Relaxed structures from a DFT study of these cases:
- bulk wurtzite GaN; stress-free
- bulk rock-salt TiC; stress-free
- a shorted capacitor of wurtzite GaN (0001) between Ti-ended TiC(111) electrodes; 8 cation planes thick, rock-salt TiC strained to fit the film, abrupt single-domain model

They can include metastable forms, forms that only their symmetry keeps from distorting, and reference structures, such as a clean host or a free molecule. Many lattices were held, and may come from another functional. Learned potentials proposed many of the starting structures, and made any amorphous part.

A periodic stack of film and electrode (3 C, 8 Ga, 8 N and 4 Ti atoms), relaxed in r2SCAN+rVV10 with its third lattice vector free:
23
Lattice="3.1813 0 0 -1.5906 2.7551 0 -0.0027 -0.0027 30.1042" pbc="T T T"
Ga -1.584 2.753 0.002
N -1.585 2.753 1.949
Ga 1.596 0.917 2.601
N 1.598 0.917 4.54
Ga -1.583 2.753 5.189
N 0.009 -0.001 7.128
Ga 1.6 0.918 7.777
N 1.6 0.92 9.716
Ga 0.009 0.002 10.364
N 0.01 0.003 12.304
Ga 1.601 0.922 12.951
N 1.596 0.92 14.891
Ga 0.005 0.001 15.567
Ga -1.589 2.753 18.044
N 1.596 0.915 19.037
Ti -0.001 1.846 20.452
C 0.002 0.004 21.507
Ti 1.596 0.919 22.803
C 0.005 1.838 23.992
Ti 0.007 -0.001 25.131
C 1.599 0.917 26.519
Ti 0.007 1.835 27.45
N 0.004 1.832 29.463
